Relaxed structures: Pnma ZrGe(001) on P-31m InSiTe3(0001)

3 cells of ZrGe(001) on 2 of InSiTe3(0001), with [100] along [11-20]; the film is strained by +4.7% and +0.0% in the plane and −1.2% along its normal. The learned potential PET-MAD placed the film on the substrate, for up to three pairs of terminations. DFT then relaxed up to 6 Å on each side of the interface, with the rest of the substrate held and the rest of the film rigid, and the same atoms of each slab alone.

The interface (30 Ge, 16 In, 16 Si, 48 Te and 30 Zr atoms), relaxed in r2SCAN+rVV10:
140
Lattice="7.0799 0 0 0 12.2628 0 0 0 53.76" pbc="T T F"
Te 1.199 2.07 7.212
Te 4.736 4.049 7.21
Te 1.137 6.126 7.211
Te 4.739 8.202 7.212
Te 1.196 10.18 7.21
Te 4.677 12.258 7.211
Si 3.537 6.126 7.95
Si 7.077 12.258 7.95
In 3.541 2.046 9.101
In 0.002 4.087 9.101
In 0.001 8.178 9.101
In 3.542 10.218 9.101
Si 0 0 10.25
Si 3.54 6.132 10.25
Te 2.398 0 10.99
Te 5.881 2.077 10.99
Te 2.341 4.055 10.99
Te 5.938 6.131 10.99
Te 2.341 8.208 10.99
Te 5.881 10.186 10.99
Te 4.682 0 14.401
Te 1.199 2.077 14.401
Te 4.739 4.055 14.401
Te 1.142 6.131 14.401
Te 4.739 8.208 14.401
Te 1.199 10.186 14.401
Si 0 0 15.143
Si 3.54 6.131 15.143
In 3.54 2.044 16.298
In 0 4.088 16.298
In 0 8.175 16.298
In 3.54 10.219 16.298
Si 0 0 17.454
Si 3.54 6.131 17.454
Te 2.398 0 18.196
Te 5.881 2.077 18.196
Te 2.341 4.055 18.196
Te 5.938 6.131 18.196
Te 2.341 8.208 18.196
Te 5.881 10.186 18.196
Te 4.682 0 21.607
Te 1.199 2.077 21.607
Te 4.739 4.055 21.607
Te 1.142 6.131 21.607
Te 4.739 8.208 21.607
Te 1.199 10.186 21.607
Si 0 0 22.349
Si 3.54 6.131 22.349
In 3.54 2.044 23.504
In 0 4.088 23.504
In 0 8.175 23.504
In 3.54 10.219 23.504
Si 0 0 24.66
Si 3.54 6.131 24.66
Te 2.398 0 25.402
Te 5.881 2.077 25.402
Te 2.341 4.055 25.402
Te 5.938 6.131 25.402
Te 2.341 8.208 25.402
Te 5.881 10.186 25.402
Te 1.321 6.005 28.551
Te 4.534 8.097 28.583
Te 1.312 10.402 28.581
Te 1.387 1.877 28.946
Te 4.63 3.969 28.892
Te 4.81 0.036 29.036
Si 3.573 6.08 29.734
In 0.037 8.186 29.747
Si 0.086 12.198 29.872
In 0.102 4.066 30.377
In 3.526 10.126 30.712
In 3.592 1.994 30.958
Si 3.541 6.116 32.111
Te 6.265 9.424 32.117
Si 0.066 11.795 32.194
Te 6.142 6.006 32.611
Te 6.163 2.337 32.684
Te 2.542 12.186 32.913
Te 2.382 4.066 33.022
Te 2.454 8.202 33.022
Zr 6.894 8.176 34.74
Zr 6.863 0.191 34.77
Zr 6.874 4.189 34.841
Ge 4.863 2.119 35.039
Ge 5.043 10.303 34.978
Ge 4.913 6.217 35.135
Ge 1.397 10.286 35.797
Ge 1.446 2.104 35.892
Zr 3.332 4.167 35.937
Ge 1.453 6.232 35.873
Zr 3.401 8.318 35.9
Zr 3.363 12.251 35.859
Zr 5.979 2.121 37.515
Ge 0.816 8.257 37.54
Zr 5.963 10.283 37.526
Ge 0.809 0.059 37.557
Ge 0.804 4.162 37.568
Zr 5.991 6.21 37.569
Ge 4.313 0.076 38.503
Ge 4.317 4.156 38.525
Ge 4.315 8.247 38.53
Zr 2.395 2.115 38.677
Zr 2.405 6.204 38.682
Zr 2.398 10.294 38.662
Zr 6.923 0.072 40.137
Zr 6.923 4.16 40.137
Zr 6.923 8.248 40.137
Ge 4.992 2.111 40.243
Ge 4.992 6.199 40.243
Ge 4.992 10.286 40.243
Ge 1.452 2.111 41.267
Ge 1.452 6.198 41.267
Ge 1.452 10.286 41.267
Zr 3.383 0.075 41.373
Zr 3.383 4.163 41.373
Zr 3.383 8.251 41.373
Zr 5.95 2.122 42.819
Zr 5.95 6.21 42.819
Zr 5.95 10.297 42.819
Ge 0.801 0.079 42.917
Ge 0.801 4.166 42.917
Ge 0.801 8.254 42.917
Ge 4.383 0.08 43.954
Zr 2.453 2.123 43.986
Ge 4.383 4.168 43.954
Zr 2.453 6.211 43.986
Ge 4.383 8.255 43.954
Zr 2.453 10.298 43.986
Zr 6.939 0.08 45.499
Zr 6.939 4.168 45.499
Zr 6.939 8.256 45.499
Ge 5.113 2.123 46.063
Ge 5.113 6.211 46.063
Ge 5.113 10.299 46.063
Zr 3.272 0.082 46.515
Zr 3.272 4.169 46.515
Zr 3.272 8.257 46.515
Ge 1.449 2.126 46.594
Ge 1.449 6.213 46.594
Ge 1.449 10.301 46.594

The strained slab of Pnma ZrGe(001) alone (30 Ge and 30 Zr atoms), relaxed in r2SCAN+rVV10:
60
Lattice="7.0799 0 0 0 12.2628 0 0 0 25.6" pbc="T T F"
Ge 4.983 2.135 6.947
Ge 4.983 6.223 6.947
Ge 4.984 10.311 6.947
Zr 6.795 0.092 7.021
Zr 6.795 4.179 7.021
Zr 6.795 8.266 7.021
Ge 1.545 2.135 7.613
Ge 1.545 6.223 7.614
Ge 1.544 10.31 7.615
Zr 3.435 0.091 8.076
Zr 3.435 4.179 8.076
Zr 3.435 8.267 8.076
Ge 0.81 0.093 9.628
Zr 5.981 2.137 9.563
Ge 0.81 4.181 9.628
Zr 5.981 6.225 9.563
Ge 0.81 8.269 9.628
Zr 5.981 10.312 9.563
Ge 4.339 0.092 10.639
Ge 4.339 4.18 10.639
Ge 4.339 8.268 10.639
Zr 2.396 2.138 10.677
Zr 2.396 6.225 10.677
Zr 2.396 10.313 10.677
Zr 6.918 0.095 12.182
Zr 6.918 4.182 12.182
Zr 6.918 8.27 12.182
Ge 4.988 2.133 12.289
Ge 4.988 6.221 12.289
Ge 4.988 10.309 12.289
Ge 1.448 2.133 13.312
Ge 1.448 6.221 13.312
Ge 1.448 10.308 13.312
Zr 3.378 0.098 13.419
Zr 3.378 4.185 13.419
Zr 3.378 8.273 13.419
Zr 5.945 2.144 14.865
Zr 5.945 6.232 14.865
Zr 5.945 10.319 14.865
Ge 0.796 0.101 14.963
Ge 0.796 4.189 14.963
Ge 0.796 8.276 14.963
Ge 4.379 0.102 16
Zr 2.449 2.145 16.032
Ge 4.379 4.19 16
Zr 2.449 6.233 16.032
Ge 4.379 8.278 16
Zr 2.449 10.32 16.032
Zr 6.935 0.103 17.544
Zr 6.935 4.19 17.544
Zr 6.935 8.278 17.544
Ge 5.109 2.146 18.108
Ge 5.109 6.233 18.108
Ge 5.109 10.321 18.108
Zr 3.268 0.104 18.561
Ge 1.445 2.148 18.64
Zr 3.268 4.191 18.561
Ge 1.445 6.235 18.64
Zr 3.268 8.279 18.561
Ge 1.445 10.323 18.64
